Relaxed structures from a DFT study of As on Ga's site at the intrinsic stacking fault on (111) in GaP (F-43m)

They can include metastable forms, forms that only their symmetry keeps from distorting, and reference structures, such as a clean host or a free molecule. Many lattices were held, and may come from another functional. Learned potentials proposed many of the starting structures, and made any amorphous part.

A periodic cell with the fault and a point defect at one site (1 As, 95 Ga and 96 P atoms), relaxed in r2SCAN:
192
Lattice="11.5961 -6.695 0 0 13.3901 0 0 0 25.2799" pbc="T T T"
P 9.623 -3.323 2.316
P 3.871 -0.003 2.345
P 1.933 3.354 2.345
P 5.839 3.371 2.317
P 11.591 6.692 2.345
P 1.934 9.996 2.317
P 7.731 0.004 2.355
P 11.594 -0.002 2.355
P 9.668 3.347 2.355
P 3.869 6.693 2.355
P 7.732 6.699 2.355
P 5.795 10.041 2.356
Ga 11.546 -4.434 3.085
Ga 5.8 -1.116 3.136
Ga 9.661 -1.11 3.145
Ga 7.737 2.232 3.145
Ga 11.594 2.228 3.146
Ga 3.917 2.262 3.085
Ga 1.933 5.581 3.136
Ga 5.802 5.585 3.146
Ga 9.663 5.579 3.136
Ga 3.869 8.922 3.146
Ga 7.726 8.927 3.146
Ga 1.933 12.216 3.086
As 1.933 1.116 5.049
P 7.745 -4.468 5.516
P 11.533 -4.426 5.487
P 5.811 -1.122 5.509
P 9.674 -1.124 5.516
P 7.717 2.228 5.515
P 3.929 2.269 5.486
P 1.933 5.594 5.509
P 5.787 5.57 5.516
P 9.652 5.572 5.509
P 0.003 8.942 5.516
P 3.863 8.941 5.516
P 1.934 12.202 5.487
Ga 7.742 -2.237 6.318
Ga 9.663 1.117 6.311
Ga 7.721 4.458 6.318
Ga 1.933 7.824 6.318
Ga 5.799 7.811 6.312
Ga 3.906 -2.228 6.356
Ga 5.815 1.08 6.355
Ga 0.023 4.497 6.355
Ga 3.842 4.496 6.355
Ga 11.557 4.467 6.355
Ga 9.647 7.775 6.355
P 1.933 1.116 8.497
P 9.686 -5.59 8.702
P 3.864 -2.206 8.702
P 7.73 -2.23 8.677
P 5.776 1.105 8.701
P 9.663 1.117 8.674
P 0.021 4.45 8.702
P 3.845 4.45 8.702
P 7.732 4.465 8.677
P 1.933 7.81 8.677
P 5.798 7.811 8.675
P 0.001 11.184 8.702
Ga 5.792 -3.342 9.471
Ga 9.665 -3.348 9.463
Ga 7.724 0.004 9.47
Ga 0.101 0.059 9.468
Ga 3.766 0.059 9.468
Ga 1.933 3.233 9.468
Ga 5.797 3.347 9.463
Ga 9.67 3.353 9.471
Ga 0.001 6.688 9.471
Ga 3.865 6.688 9.471
Ga 7.738 6.699 9.471
Ga 1.933 10.045 9.463
P 5.797 -3.347 11.846
P 9.664 -3.348 11.842
P 0.003 0.002 11.849
P 3.861 0.002 11.849
P 7.73 0 11.845
P 1.932 3.344 11.849
P 5.797 3.347 11.842
P 9.663 3.348 11.846
P -0.001 6.695 11.846
P 3.865 6.695 11.846
P 7.731 6.696 11.846
P 1.932 10.044 11.842
Ga 9.669 -5.581 12.637
Ga 3.863 -2.225 12.637
Ga 7.733 -2.233 12.636
Ga 1.932 1.116 12.649
Ga 5.791 1.114 12.637
Ga 9.663 1.116 12.637
Ga 0.004 4.459 12.637
Ga 3.86 4.46 12.637
Ga 7.728 4.462 12.637
Ga 1.932 7.814 12.637
Ga 5.797 7.811 12.638
Ga 0 11.165 12.637
P 9.663 -5.578 15.015
P 3.864 -2.232 15.015
P 7.73 -2.231 15.014
P 11.595 -2.232 15.015
P 1.933 1.116 15.024
P 5.798 1.117 15.015
P 9.663 1.116 15.014
P 3.866 4.463 15.015
P 7.731 4.464 15.014
P 1.932 7.811 15.014
P 5.798 7.811 15.014
P 0 11.158 15.015
Ga 5.797 -3.347 15.801
Ga 9.663 -3.347 15.803
Ga 0 0.001 15.803
Ga 3.865 0 15.803
Ga 7.73 0.001 15.801
Ga 1.932 3.348 15.803
Ga 5.798 3.348 15.803
Ga 9.664 3.348 15.801
Ga -0.001 6.695 15.801
Ga 3.865 6.695 15.801
Ga 7.731 6.696 15.801
Ga 1.932 10.042 15.803
P 5.798 -3.347 18.167
P 9.663 -3.347 18.17
P 0 0 18.168
P 3.865 0 18.168
P 7.73 0 18.167
P 1.932 3.348 18.168
P 5.798 3.348 18.17
P 9.663 3.348 18.167
P -0.001 6.695 18.167
P 3.865 6.695 18.167
P 7.731 6.695 18.167
P 1.932 10.042 18.17
Ga 5.797 -1.115 18.95
Ga 1.933 5.578 18.95
Ga 9.664 5.58 18.95
Ga 7.73 -4.463 18.953
Ga 1.933 -1.115 18.954
Ga 9.663 -1.115 18.953
Ga 0 2.232 18.954
Ga 3.865 2.232 18.953
Ga 7.731 2.232 18.953
Ga 5.798 5.58 18.953
Ga -0.001 8.926 18.953
Ga 3.866 8.926 18.953
P 7.73 -4.462 21.32
P 1.933 -1.115 21.322
P 5.795 -1.114 21.315
P 9.662 -1.115 21.32
P 0 2.232 21.322
P 3.866 2.232 21.322
P 7.732 2.233 21.32
P 1.933 5.576 21.315
P 5.8 5.58 21.32
P 9.667 5.581 21.315
P 0 8.925 21.32
P 3.866 8.926 21.32
Ga 9.662 -5.579 22.104
Ga 3.866 -2.232 22.104
Ga 7.726 -2.228 22.1
Ga 1.933 1.116 22.11
Ga 5.799 1.116 22.104
Ga 9.664 1.116 22.108
Ga 0 4.464 22.104
Ga 3.866 4.465 22.104
Ga 7.737 4.467 22.1
Ga 1.933 7.805 22.1
Ga 5.798 7.811 22.108
Ga 0 11.157 22.104
P 9.662 -5.577 24.471
P 7.72 -2.224 24.465
P 11.594 -2.23 24.471
P 1.933 1.116 24.478
P 5.801 1.117 24.471
P 9.664 1.116 24.477
P 3.868 4.465 24.471
P 7.743 4.471 24.465
P 1.934 7.798 24.465
P 5.799 7.812 24.477
P 0.001 11.156 24.471
P 3.866 11.156 24.471
Ga 9.651 -3.339 25.236
Ga 5.812 3.356 25.236
Ga 1.933 10.027 25.237
Ga 5.797 -3.348 25.265
Ga 3.87 -0.002 25.257
Ga 7.732 0.003 25.264
Ga 9.666 3.347 25.264
Ga 1.933 3.353 25.257
Ga -0.001 6.695 25.265
Ga 3.869 6.695 25.264
Ga 7.731 6.698 25.264
Ga 11.593 6.693 25.257

A periodic cell with the fault and a point defect at one site (1 As, 95 Ga and 96 P atoms), relaxed in r2SCAN:
192
Lattice="11.5961 -6.695 0 0 13.3901 0 0 0 25.2799" pbc="T T T"
P 5.797 -3.348 2.346
P 9.652 -3.341 2.326
P 3.868 -0.002 2.343
P 7.731 0.001 2.345
P 1.934 3.349 2.343
P 9.666 3.347 2.346
P 5.812 3.354 2.326
P 0 6.693 2.346
P 3.867 6.693 2.345
P 7.733 6.696 2.346
P 1.934 10.027 2.325
P 0 13.388 2.343
Ga 7.731 -4.463 3.134
Ga 11.583 -4.456 3.102
Ga 5.8 -1.117 3.136
Ga 9.663 -1.117 3.134
Ga 3.881 2.24 3.102
Ga 7.733 2.232 3.134
Ga 1.934 5.58 3.136
Ga 5.801 5.579 3.134
Ga 9.663 5.578 3.136
Ga 0.002 8.925 3.134
Ga 3.866 8.924 3.134
Ga 1.934 12.255 3.102
P 11.485 -4.397 5.453
P 5.8 -1.117 5.504
P 9.653 -1.106 5.502
P 7.746 2.236 5.502
P 11.594 2.215 5.502
P 3.979 2.296 5.453
P 1.934 5.58 5.504
P 5.811 5.588 5.502
P 9.664 5.578 5.505
P 3.871 8.91 5.501
P 7.718 8.93 5.502
P 1.934 12.139 5.451
Ga 7.733 -2.233 6.295
Ga 11.585 -2.203 6.296
As 1.934 1.115 6.291
Ga 5.829 1.112 6.297
Ga 9.664 1.115 6.292
Ga 11.58 4.437 6.296
Ga 3.879 4.491 6.297
Ga 7.732 4.462 6.295
Ga 1.935 7.812 6.295
Ga 5.8 7.809 6.292
Ga 9.635 7.808 6.297
Ga 3.885 11.132 6.296
P 9.665 -5.579 8.663
P 3.868 -2.234 8.662
P 7.733 -2.232 8.662
P 5.802 1.116 8.663
P 9.665 1.116 8.66
P 0.001 4.464 8.663
P 3.869 4.464 8.663
P 7.734 4.464 8.662
P 1.935 7.81 8.662
P 5.801 7.81 8.66
P 0.002 11.156 8.663
P 1.936 1.117 8.802
Ga 5.801 -3.35 9.457
Ga 9.664 -3.347 9.459
Ga 3.887 -0.012 9.482
Ga 7.735 0 9.457
Ga 5.802 3.349 9.459
Ga 9.665 3.345 9.457
Ga 1.935 3.37 9.483
Ga 0.001 6.696 9.458
Ga 3.869 6.697 9.457
Ga 7.731 6.695 9.457
Ga 11.58 6.684 9.483
Ga 1.935 10.04 9.459
P 5.803 -3.349 11.834
P 9.668 -3.349 11.836
P 7.735 -0.001 11.834
P 5.799 3.346 11.836
P 9.665 3.346 11.835
P 0.003 6.696 11.835
P 3.868 6.696 11.834
P 7.732 6.694 11.834
P 1.936 10.044 11.836
P 3.88 -0.007 11.853
P 1.936 3.36 11.854
P 11.588 6.688 11.854
Ga 7.735 -2.233 12.63
Ga 11.595 -2.227 12.64
Ga 1.936 1.115 12.621
Ga 5.808 1.116 12.639
Ga 9.666 1.115 12.63
Ga 3.872 4.469 12.64
Ga 7.733 4.462 12.63
Ga 1.935 7.812 12.63
Ga 5.801 7.81 12.629
Ga 9.66 7.811 12.64
Ga 0 11.151 12.64
Ga 3.871 11.152 12.64
P 9.666 -5.578 15.013
P 7.734 -2.232 15.007
P 1.937 1.115 15.001
P 5.804 1.117 15.013
P 9.667 1.115 15.006
P 0.001 4.464 15.013
P 3.872 4.464 15.013
P 7.736 4.463 15.007
P 1.937 7.81 15.007
P 5.802 7.81 15.006
P 0.004 11.155 15.013
P 3.869 11.155 15.013
Ga 5.804 -3.35 15.799
Ga 9.665 -3.347 15.802
Ga 0.006 0 15.795
Ga 3.868 0 15.795
Ga 7.736 -0.001 15.798
Ga 1.937 3.345 15.795
Ga 5.805 3.349 15.802
Ga 9.666 3.346 15.799
Ga 0.004 6.696 15.798
Ga 3.87 6.696 15.798
Ga 7.734 6.694 15.799
Ga 1.937 10.039 15.802
P 5.801 -3.349 18.163
P 9.665 -3.348 18.166
P 0.004 -0.001 18.16
P 3.867 0 18.159
P 7.734 -0.001 18.162
P 1.935 3.345 18.16
P 5.801 3.347 18.165
P 9.665 3.346 18.162
P 0.002 6.695 18.162
P 3.868 6.695 18.162
P 7.733 6.694 18.162
P 1.935 10.041 18.166
Ga 1.936 -1.116 18.949
Ga 5.799 -1.116 18.946
Ga 0.003 2.231 18.949
Ga 3.867 2.231 18.949
Ga 1.935 5.577 18.945
Ga 9.667 5.579 18.946
Ga 7.733 -4.465 18.951
Ga 9.666 -1.116 18.951
Ga 7.734 2.23 18.951
Ga 5.8 5.579 18.951
Ga 0.002 8.926 18.951
Ga 3.868 8.926 18.951
P 7.732 -4.465 21.316
P 1.934 -1.116 21.315
P 5.797 -1.115 21.31
P 9.665 -1.116 21.316
P 0.002 2.23 21.315
P 3.867 2.231 21.315
P 7.733 2.231 21.316
P 1.934 5.576 21.31
P 5.8 5.579 21.316
P 9.668 5.579 21.31
P 0.001 8.925 21.316
P 3.867 8.925 21.316
Ga 9.665 -5.58 22.102
Ga 3.867 -2.232 22.101
Ga 7.729 -2.231 22.098
Ga 1.935 1.115 22.104
Ga 5.8 1.114 22.101
Ga 9.665 1.115 22.106
Ga 0.002 4.462 22.101
Ga 3.866 4.463 22.101
Ga 7.736 4.465 22.098
Ga 1.934 7.806 22.098
Ga 5.8 7.81 22.105
Ga 0.002 11.157 22.102
P 9.664 -5.579 24.467
P 7.724 -2.228 24.462
P 1.934 1.115 24.471
P 5.799 1.116 24.467
P 9.664 1.115 24.472
P 0 4.462 24.467
P 3.867 4.462 24.467
P 7.739 4.467 24.462
P 1.934 7.801 24.461
P 5.799 7.81 24.472
P 0.002 11.156 24.467
P 3.866 11.157 24.467
Ga 9.656 -3.343 25.244
Ga 5.808 3.352 25.243
Ga 1.934 10.031 25.243
Ga 5.798 -3.348 25.258
Ga 3.868 -0.002 25.255
Ga 7.73 0 25.258
Ga 1.934 3.348 25.255
Ga 9.666 3.347 25.258
Ga 0.001 6.692 25.258
Ga 3.867 6.692 25.258
Ga 7.733 6.695 25.258
Ga 0 13.388 25.255

A periodic cell with the fault and a point defect at one site (1 As, 95 Ga and 96 P atoms), relaxed in r2SCAN:
192
Lattice="11.5961 -6.695 0 0 13.3901 0 0 0 25.2799" pbc="T T T"
Ga 5.793 -3.342 -0.002
Ga 7.724 0.003 -0.002
Ga 9.669 3.353 -0.002
Ga 0.002 6.689 -0.002
Ga 3.864 6.689 -0.002
Ga 7.737 6.698 -0.002
P 9.668 -3.351 2.359
P 5.8 -3.348 2.363
P 3.865 -0.001 2.366
P 7.731 -0.003 2.362
P 1.933 3.347 2.366
P 5.793 3.344 2.359
P 9.661 3.347 2.362
P 0.001 6.696 2.363
P 3.864 6.696 2.362
P 7.729 6.693 2.362
P 1.932 10.047 2.359
P -0.001 13.389 2.366
Ga 7.734 -4.464 3.145
Ga 5.793 -1.114 3.147
Ga 9.665 -1.119 3.145
Ga 7.727 2.231 3.145
Ga 1.933 5.573 3.147
Ga 5.796 5.576 3.145
Ga 9.667 5.581 3.147
Ga 0.001 8.929 3.145
Ga 3.863 8.929 3.145
Ga 1.933 -1.108 3.152
Ga 0.007 2.227 3.152
Ga 3.858 2.227 3.152
P 7.732 -4.465 5.512
P 5.8 -1.118 5.515
P 9.665 -1.118 5.512
P -0.001 2.231 5.519
P 3.866 2.231 5.519
P 7.729 2.23 5.512
P 1.933 5.58 5.515
P 5.797 5.577 5.512
P 9.661 5.577 5.515
P 0 8.927 5.512
P 3.865 8.927 5.512
P 1.933 12.272 5.519
Ga 3.866 -2.232 6.301
Ga 7.732 -2.234 6.299
Ga 1.933 1.114 6.302
Ga 5.798 1.113 6.301
Ga 9.663 1.114 6.295
Ga 0.001 4.462 6.301
Ga 3.864 4.462 6.301
Ga 7.73 4.461 6.299
Ga 1.933 7.811 6.299
Ga 5.798 7.809 6.295
Ga 9.664 7.808 6.3
Ga -0.001 11.158 6.3
P 3.866 -2.233 8.667
P 7.732 -2.234 8.665
P 1.933 1.114 8.669
P 5.799 1.114 8.667
P 9.663 1.114 8.661
P 0.001 4.462 8.667
P 3.866 4.462 8.667
P 7.73 4.461 8.665
P 1.933 7.81 8.665
P 5.798 7.809 8.661
P 9.664 7.809 8.667
P 0 11.157 8.667
Ga 9.664 -3.349 9.457
Ga 0.001 -0.002 9.459
Ga 3.866 -0.001 9.458
Ga 7.732 -0.001 9.454
Ga 1.933 3.346 9.458
Ga 5.798 3.346 9.458
Ga 9.664 3.345 9.454
Ga -0.001 6.694 9.453
Ga 3.867 6.694 9.454
Ga 7.73 6.694 9.454
Ga 1.933 10.041 9.457
Ga 5.798 10.04 9.453
P 9.663 -3.348 11.835
P 0.001 -0.001 11.837
P 3.866 0 11.837
P 7.732 0.001 11.831
P 11.595 -0.001 11.831
P 1.933 3.346 11.837
P 5.8 3.348 11.836
P 9.665 3.345 11.831
P 3.868 6.694 11.831
P 7.73 6.696 11.831
P 1.933 10.04 11.835
P 5.798 10.04 11.831
Ga 3.867 -2.233 12.626
Ga 7.727 -2.23 12.621
Ga 1.933 1.115 12.633
Ga 5.8 1.115 12.626
Ga 9.664 1.115 12.629
Ga 0 4.464 12.626
Ga 3.866 4.464 12.626
Ga 7.736 4.465 12.621
Ga 1.933 7.805 12.621
Ga 5.799 7.81 12.629
Ga 9.662 7.81 12.626
Ga -0.001 11.156 12.626
P 9.662 -5.577 15.004
P 7.72 -2.224 14.996
P 11.595 -2.229 15.003
P 1.934 1.117 15.012
P 5.802 1.118 15.003
P 9.664 1.116 15.008
P 3.869 4.466 15.003
P 7.744 4.471 14.996
P 1.934 7.798 14.996
P 5.799 7.812 15.008
P 0.001 11.156 15.004
P 3.867 11.156 15.003
Ga 5.798 -3.348 15.798
Ga 9.651 -3.339 15.771
Ga 3.872 -0.002 15.791
Ga 7.733 0.003 15.798
Ga 9.666 3.347 15.798
Ga 1.934 3.354 15.791
Ga 5.813 3.356 15.77
Ga -0.001 6.695 15.798
Ga 3.868 6.695 15.798
Ga 7.732 6.698 15.798
Ga 11.593 6.693 15.792
Ga 1.934 10.028 15.771
P 9.624 -3.323 18.13
P 5.839 3.372 18.129
P 1.934 9.998 18.13
P 5.796 -3.348 18.167
P 3.872 -0.002 18.158
P 7.732 0.005 18.168
P 11.594 0 18.167
P 9.667 3.347 18.167
P 1.933 3.356 18.158
P 3.869 6.695 18.168
P 7.731 6.7 18.167
P 11.591 6.693 18.158
Ga 11.547 -4.433 18.898
Ga 5.801 -1.115 18.948
Ga 3.917 2.262 18.897
Ga 1.934 5.583 18.948
Ga 9.662 5.58 18.948
Ga 1.934 12.218 18.898
Ga 7.727 -4.462 18.958
Ga 9.662 -1.11 18.958
Ga 7.737 2.233 18.958
Ga 11.594 2.229 18.958
Ga 5.801 5.586 18.957
Ga 3.869 8.924 18.958
As 1.934 1.118 20.865
P 7.745 -4.467 21.328
P 11.533 -4.425 21.299
P 5.812 -1.122 21.321
P 9.675 -1.123 21.328
P 7.718 2.228 21.327
P 3.93 2.27 21.298
P 1.933 5.596 21.321
P 5.787 5.571 21.327
P 9.651 5.573 21.321
P 0.003 8.943 21.328
P 3.864 8.943 21.328
P 1.933 12.202 21.299
Ga 7.743 -2.236 22.13
Ga 9.664 1.118 22.124
Ga 7.72 4.459 22.13
Ga 1.933 7.826 22.13
Ga 5.799 7.812 22.124
Ga 3.906 -2.227 22.168
Ga 5.816 1.081 22.167
Ga 0.024 4.498 22.168
Ga 3.843 4.498 22.167
Ga 11.556 4.469 22.168
Ga 9.647 7.776 22.168
P 1.933 1.116 24.312
P 9.686 -5.591 24.515
P 3.865 -2.206 24.515
P 7.731 -2.231 24.49
P 5.776 1.104 24.515
P 9.664 1.116 24.487
P 0.022 4.451 24.515
P 3.844 4.451 24.514
P 7.731 4.464 24.489
P 1.933 7.812 24.489
P 5.798 7.812 24.487
P 0 11.184 24.515
Ga 9.667 -3.349 25.271
Ga 0.1 0.058 25.276
Ga 3.766 0.059 25.276
Ga 1.933 3.233 25.276
Ga 5.795 3.346 25.271
Ga 1.933 10.047 25.271

A periodic cell with the fault and a point defect at one site (1 As, 95 Ga and 96 P atoms), relaxed in r2SCAN:
192
Lattice="11.5961 -6.695 0 0 13.3901 0 0 0 25.2799" pbc="T T T"
Ga 3.889 -0.015 0.015
Ga 1.935 3.368 0.014
Ga 11.578 6.681 0.015
P 9.666 -3.35 2.35
P 1.934 10.041 2.35
P 5.802 -3.349 2.353
P 3.88 -0.009 2.374
P 7.734 -0.003 2.353
P 5.799 3.346 2.35
P 9.663 3.345 2.353
P 1.934 3.36 2.374
P 0.003 6.694 2.352
P 3.866 6.695 2.352
P 7.732 6.691 2.353
P 11.585 6.686 2.375
Ga 1.935 -1.118 3.142
Ga 9.667 -1.118 3.139
Ga 0.001 2.231 3.142
Ga 3.868 2.23 3.142
Ga 7.732 2.229 3.139
Ga 5.798 5.578 3.14
Ga 0.001 8.926 3.139
Ga 3.868 8.926 3.139
Ga 7.734 8.923 3.139
Ga 5.81 -1.123 3.156
Ga 1.935 5.588 3.156
Ga 9.656 5.572 3.157
P 7.734 -4.465 5.506
P 5.805 -1.121 5.518
P 9.667 -1.118 5.506
P 0.001 2.23 5.508
P 3.868 2.231 5.508
P 7.732 2.23 5.506
P 1.935 5.584 5.518
P 5.799 5.577 5.506
P 9.66 5.574 5.519
P 0.002 8.926 5.506
P 3.867 8.926 5.506
P 1.935 12.271 5.508
Ga 9.665 -5.581 6.297
Ga 3.868 -2.234 6.296
Ga 7.738 -2.235 6.3
Ga 1.935 1.114 6.294
Ga 5.801 1.114 6.296
Ga 9.665 1.114 6.292
Ga 0.002 4.462 6.296
Ga 3.867 4.463 6.296
Ga 7.729 4.459 6.3
Ga 1.935 7.815 6.3
Ga 5.8 7.809 6.292
Ga 0.002 11.156 6.296
P 9.666 -5.58 8.661
P 3.867 -2.233 8.661
P 7.736 -2.234 8.663
P 1.935 1.115 8.659
P 5.8 1.115 8.661
P 9.666 1.114 8.656
P 0.002 4.461 8.661
P 3.868 4.462 8.661
P 7.731 4.461 8.663
P 1.935 7.812 8.663
P 5.8 7.809 8.657
P 0.002 11.156 8.661
Ga 5.8 -3.349 9.45
Ga 9.667 -3.35 9.456
Ga 0.003 -0.001 9.452
Ga 3.868 -0.001 9.452
Ga 7.734 -0.001 9.451
Ga 1.935 3.346 9.452
Ga 5.799 3.346 9.455
Ga 9.666 3.345 9.451
Ga 0.002 6.694 9.451
Ga 3.868 6.694 9.451
Ga 7.732 6.694 9.451
Ga 1.935 10.043 9.456
P 5.799 -3.349 11.826
P 9.666 -3.348 11.831
P 0.002 -0.001 11.828
P 3.867 -0.001 11.829
P 7.734 0.001 11.827
P 1.935 3.346 11.829
P 5.801 3.347 11.831
P 9.667 3.345 11.827
P 0.001 6.694 11.826
P 3.869 6.694 11.827
P 7.732 6.696 11.827
P 1.935 10.041 11.831
Ga 9.665 -5.581 12.623
Ga 3.868 -2.232 12.623
Ga 7.73 -2.231 12.619
Ga 1.935 1.115 12.624
Ga 5.801 1.114 12.623
Ga 9.666 1.115 12.625
Ga 0.003 4.463 12.623
Ga 3.867 4.463 12.623
Ga 7.736 4.464 12.619
Ga 1.935 7.807 12.62
Ga 5.8 7.81 12.625
Ga 0.001 11.157 12.623
P 9.666 -5.578 14.998
P 3.868 -2.233 14.998
P 7.726 -2.227 14.993
P 1.936 1.115 15.001
P 5.802 1.117 14.998
P 9.667 1.116 15.002
P 0.002 4.463 14.999
P 3.87 4.463 14.998
P 7.742 4.468 14.993
P 1.936 7.803 14.993
P 5.802 7.811 15.002
P 0.004 11.157 14.998
Ga 5.8 -3.347 15.791
Ga 9.657 -3.342 15.777
Ga 0.002 -0.001 15.787
Ga 3.87 -0.001 15.787
Ga 7.733 0.001 15.791
Ga 1.936 3.349 15.787
Ga 9.669 3.348 15.791
Ga 5.811 3.353 15.777
Ga 0.003 6.694 15.791
Ga 3.87 6.693 15.79
Ga 7.736 6.696 15.791
Ga 1.936 10.032 15.778
P 9.653 -3.341 18.138
P 5.813 3.354 18.138
P 1.935 10.029 18.139
P 5.799 -3.348 18.157
P 0 -0.001 18.154
P 3.871 -0.002 18.153
P 7.733 0 18.157
P 1.935 3.349 18.153
P 9.667 3.347 18.157
P 0.002 6.694 18.158
P 3.869 6.694 18.157
P 7.734 6.696 18.158
Ga 7.733 -4.463 18.947
Ga 11.585 -4.455 18.912
Ga 5.802 -1.117 18.946
Ga 9.665 -1.116 18.946
Ga 3.882 2.239 18.911
Ga 7.734 2.232 18.946
Ga 1.935 5.58 18.946
Ga 5.801 5.579 18.946
Ga 9.664 5.578 18.946
Ga 0.003 8.926 18.947
Ga 3.867 8.925 18.946
Ga 1.936 12.26 18.914
P 11.488 -4.402 21.263
P 5.802 -1.118 21.315
P 9.656 -1.107 21.314
P 7.747 2.235 21.314
P 3.979 2.293 21.261
P 1.936 5.579 21.314
P 5.811 5.589 21.314
P 9.665 5.577 21.315
P -0.001 8.912 21.315
P 3.871 8.913 21.314
P 7.719 8.93 21.315
P 1.935 12.151 21.265
Ga 7.735 -2.233 22.106
Ga 11.588 -2.206 22.107
As 1.936 1.117 22.112
Ga 5.83 1.11 22.108
Ga 9.665 1.115 22.106
Ga 11.582 4.44 22.108
Ga 3.879 4.488 22.107
Ga 7.732 4.462 22.106
Ga 1.936 7.811 22.106
Ga 5.8 7.81 22.106
Ga 9.637 7.806 22.107
Ga 3.885 11.135 22.108
P 3.869 -2.235 24.475
P 7.733 -2.233 24.474
P 5.802 1.113 24.475
P 9.666 1.114 24.475
P 0.002 4.462 24.475
P 3.867 4.462 24.474
P 7.733 4.461 24.473
P 1.936 7.808 24.473
P 5.801 7.809 24.475
P 9.665 7.808 24.475
P 0.001 11.156 24.475
P 1.936 1.112 24.635
Ga 9.665 -3.349 25.263
Ga 7.736 -0.003 25.266
Ga 5.801 3.346 25.264
Ga 9.665 3.344 25.265
Ga 0.002 6.695 25.265
Ga 3.869 6.694 25.265
Ga 7.732 6.692 25.265
Ga 1.935 10.039 25.263
Ga 5.802 10.039 25.266
